Relaxed surfaces of RbCuThTe3 (Cmcm)

Miller indices refer to the conventional cell with roughly a = 4.4 Å, b = 16.1 Å, c = 11.6 Å. A slab's termination, or an adsorbate's site, needn't be the most stable one. Unless it was free, the lattice is the bulk crystal's, which may come from another functional.

A (010) slab (4 Cu, 4 Rb, 12 Te and 4 Th atoms), relaxed in r2SCAN+rVV10:
24
Lattice="4.4298 0 0 0 11.6278 0 0 0 32.0266" pbc="T T F"
Rb 0 8.721 8.397
Te 2.215 6.543 9.995
Te 2.215 10.899 9.995
Te 0 2.907 10.939
Cu 2.215 8.721 11.499
Th 0 0.065 12.078
Th 0 5.749 12.078
Cu 2.215 2.907 12.51
Te 0 8.721 13.027
Te 2.215 0.798 14.133
Te 2.215 5.016 14.133
Rb 2.215 8.721 15.872
Rb 0 2.907 16.154
Te 0 6.612 17.894
Te 0 10.83 17.894
Te 2.215 2.907 19
Cu 0 8.721 19.517
Th 2.215 5.879 19.949
Th 2.215 11.563 19.949
Cu 0 2.907 20.528
Te 2.215 8.721 21.087
Te 0 0.729 22.031
Te 0 5.085 22.031
Rb 2.215 2.907 23.629

A (010) slab (4 Cu, 4 Rb, 12 Te and 4 Th atoms), relaxed in r2SCAN+rVV10:
24
Lattice="4.4298 0 0 0 11.6278 0 0 0 31.7063" pbc="T T F"
Rb 0 2.907 8.395
Te 0 6.586 9.784
Te 0 10.856 9.784
Te 2.215 2.907 10.946
Cu 0 8.721 11.343
Th 2.215 5.862 11.857
Th 2.215 11.58 11.857
Cu 0 2.907 12.48
Te 2.215 8.721 12.93
Te 0 0.741 13.947
Te 0 5.073 13.947
Rb 0 8.721 15.803
Rb 2.215 2.907 15.903
Te 2.215 6.555 17.759
Te 2.215 10.887 17.759
Te 0 2.907 18.777
Cu 2.215 8.721 19.227
Th 0 0.048 19.849
Th 0 5.766 19.849
Cu 2.215 2.907 20.363
Te 0 8.721 20.76
Te 2.215 0.772 21.922
Te 2.215 5.042 21.922
Rb 2.215 8.721 23.311

A (130) slab (8 Cu, 8 Rb, 24 Te and 8 Th atoms), relaxed in r2SCAN+rVV10:
48
Lattice="10.3867 0 0 0 11.6278 0 0 0 28.8748" pbc="T T F"
Rb 0.233 8.721 8.509
Te 7.721 6.549 8.844
Te 3.877 8.721 8.787
Cu 6.422 8.721 8.758
Te 7.721 10.893 8.844
Th 4.9 5.907 9.619
Th 4.9 11.534 9.619
Te 1.881 0.762 9.717
Te 1.881 5.051 9.717
Te 5.515 2.907 9.88
Rb 9.224 2.907 9.865
Cu 2.976 2.907 10.785
Cu 3.734 8.721 11.461
Rb 7.931 8.721 11.917
Te 1.124 8.721 12.082
Te 4.929 6.623 12.548
Te 4.929 10.819 12.548
Th 1.866 0.023 12.745
Th 1.866 5.791 12.745
Te 9.275 0.801 13.096
Te 9.275 5.013 13.096
Rb 6.311 2.907 13.372
Te 2.711 2.907 13.455
Cu 0.104 2.907 14.112
Cu 0.832 8.721 14.763
Te 8.612 8.721 15.42
Rb 5.011 8.721 15.502
Te 2.048 6.614 15.779
Te 2.048 10.827 15.779
Th 9.457 5.837 16.129
Th 9.457 11.604 16.129
Te 6.394 0.809 16.327
Te 6.394 5.005 16.327
Te 10.199 2.907 16.793
Rb 3.392 2.907 16.957
Cu 7.589 2.907 17.413
Cu 8.347 8.721 18.09
Rb 2.099 8.721 19.009
Te 5.808 8.721 18.995
Te 9.442 6.576 19.158
Te 9.442 10.865 19.158
Th 6.423 0.094 19.256
Th 6.423 5.72 19.256
Te 3.602 0.735 20.03
Te 3.602 5.079 20.03
Cu 4.901 2.907 20.117
Te 7.446 2.907 20.088
Rb 0.703 2.907 20.366

A (011) slab (6 Cu, 6 Rb, 18 Te and 6 Th atoms), relaxed in r2SCAN+rVV10:
36
Lattice="4.4298 0 0 0 19.7518 0 0 0 30.5919" pbc="T T F"
Cu 0 4.207 8.486
Te 2.215 5.515 8.505
Te 0 1.657 8.82
Te 2.215 10.776 10.069
Th 2.215 3.088 10.45
Rb 0 7.554 10.483
Te 2.215 14.986 10.657
Th 0 12.845 10.753
Rb 0 18.051 10.807
Te 2.215 0.586 12.393
Te 0 4.274 12.405
Cu 2.215 10.861 12.696
Cu 0 1.786 13.325
Te 2.215 8.345 13.425
Te 0 12.133 13.655
Te 0 17.237 14.617
Rb 2.215 4.471 15.191
Th 0 9.484 15.296
Th 2.215 19.36 15.296
Rb 2.215 14.497 15.401
Te 0 1.731 15.975
Te 0 6.835 16.937
Te 2.215 10.623 17.166
Cu 0 17.182 17.267
Cu 2.215 8.107 17.896
Te 0 14.694 18.187
Te 2.215 18.382 18.198
Rb 0 0.917 19.785
Th 0 6.123 19.839
Te 2.215 3.982 19.935
Rb 0 11.413 20.109
Th 2.215 15.879 20.142
Te 2.215 8.192 20.522
Te 0 17.311 21.772
Te 2.215 13.453 22.087
Cu 0 14.761 22.106

A (021) slab (4 Cu, 4 Rb, 12 Te and 4 Th atoms), relaxed in r2SCAN+rVV10 with the first 8 atoms held:
24
Lattice="4.4298 0 0 2.2149 14.1045 0 0 0 29.1805" pbc="T T F"
Te 2.215 7.225 12.123
Th 4.43 9.037 13.386
Te 2.215 3.716 14.531
Cu 2.215 6.356 14.616
Te 2.215 10.849 14.649
Rb 4.43 13.738 15.097
Te 4.43 7.235 15.896
Th 4.43 4.244 16.677
Te 2.215 13.209 7.992
Cu 4.43 1.616 8.567
Rb 2.215 9.573 8.769
Te 2.215 2.837 9.026
Th 4.43 13.998 10.045
Te 4.43 10.954 10.971
Rb 4.43 4.124 11.66
Cu 2.215 11.798 12.211
Te 4.43 0.315 12.261
Te 4.43 1.214 17.395
Rb 2.215 8.943 18.175
Cu 2.215 2.097 18.718
Te 2.215 4.711 18.793
Te 4.43 11.625 19.223
Th 2.215 13.711 19.906
Te 2.215 1.291 21.205

A (001) slab (4 Cu, 4 Rb, 12 Te and 4 Th atoms), relaxed in r2SCAN+rVV10 with the first 10 atoms held:
24
Lattice="4.4298 0 0 0 15.9664 0 0 0 27.5278" pbc="T T F"
Te 2.215 2.067 11.636
Te 0 10.05 11.636
Cu 2.215 0.503 13.764
Rb 0 4.072 13.764
Te 2.215 6.934 13.764
Cu 0 8.487 13.764
Rb 2.215 12.055 13.764
Te 0 14.917 13.764
Te 2.215 2.067 15.892
Te 0 10.05 15.892
Te 2.215 8.872 7.746
Rb 0 11.65 8.395
Cu 0 7.78 8.474
Te 2.215 14.277 9.668
Te 0 5.858 10.18
Th 2.215 7.95 10.707
Th 0 0.008 11.004
Th 2.215 7.991 16.524
Th 0 15.933 16.821
Te 2.215 13.841 17.348
Te 0 6.294 17.86
Rb 2.215 3.666 19.132
Cu 2.215 15.763 19.054
Te 0 0.889 19.782

A (010) slab (6 Cu, 6 Rb, 18 Te and 6 Th atoms), relaxed in r2SCAN+rVV10 with the first 14 atoms held:
36
Lattice="4.4298 0 0 0 11.6278 0 0 0 40.0098" pbc="T T F"
Rb 2.215 8.721 15.933
Rb 0 2.907 16.093
Te 0 6.593 17.938
Te 0 10.849 17.938
Te 2.215 2.907 18.955
Cu 0 8.721 19.501
Th 2.215 0 20.005
Th 2.215 5.814 20.005
Cu 0 2.907 20.508
Te 2.215 8.721 21.054
Te 0 0.779 22.072
Te 0 5.035 22.072
Rb 0 8.721 23.916
Rb 2.215 2.907 24.077
Rb 0 8.721 8.392
Te 2.215 6.549 9.993
Te 2.215 10.893 9.993
Te 0 2.907 10.95
Cu 2.215 8.721 11.507
Th 0 0.058 12.075
Th 0 5.756 12.075
Cu 2.215 2.907 12.519
Te 0 8.721 13.044
Te 2.215 0.786 14.131
Te 2.215 5.028 14.131
Te 2.215 6.6 25.879
Te 2.215 10.842 25.879
Te 0 2.907 26.966
Cu 2.215 8.721 27.491
Th 0 5.872 27.935
Th 0 11.57 27.935
Cu 2.215 2.907 28.502
Te 0 8.721 29.06
Te 2.215 0.735 30.017
Te 2.215 5.079 30.017
Rb 0 2.907 31.618
